Relaxed crystal structures

Nd3TiSb5 (P63/mcm), relaxed in r2SCAN+rVV10:
{"group": "P6_3/mcm", "cell": {"a": 9.434, "c": 6.214}, "sites": [["Nd", "6g", 0.3818, 0, 0.25], ["Ti", "2b", 0, 0, 0], ["Sb", "4d", "1/3", "2/3", 0], ["Sb", "6g", 0.7472, 0, 0.25]]}

Li3Nd3Sb4 (I-43d), relaxed in r2SCAN+rVV10:
{"group": "I-43d", "cell": {"a": 9.87}, "sites": [["Nd", "12a", 0.375, 0, 0.25], ["Li", "12b", 0.875, 0, 0.25], ["Sb", "16c", 0.0742, 0.0742, 0.0742]]}

Li3Nd3Sb4 (R3m), no spin, relaxed in r2SCAN+rVV10:
{"group": "R3m", "cell": {"a": 9.262, "c": 11.148}, "sites": [["Li", "9b", 0.1013, 0.8987, 0], ["Nd", "9b", 0.1697, 0.8303, 0.2904], ["Sb", "3a", 0, 0, 0.4527], ["Sb", "9b", 0.1677, 0.8323, 0.7861]]}

K3Nd2Sb3 (C2/m), relaxed in r2SCAN+rVV10:
{"group": "C2/m", "cell": {"a": 15.579, "b": 4.562, "c": 9.196, "beta": 111.31}, "sites": [["Sb", "2a", 0, 0, 0], ["Sb", "4i", 0.8166, 0, 0.2514], ["Nd", "4i", 0.3673, 0, 0.044], ["K", "4i", 0.1775, 0, 0.3488], ["K", "2d", 0, 0.5, 0.5]]}
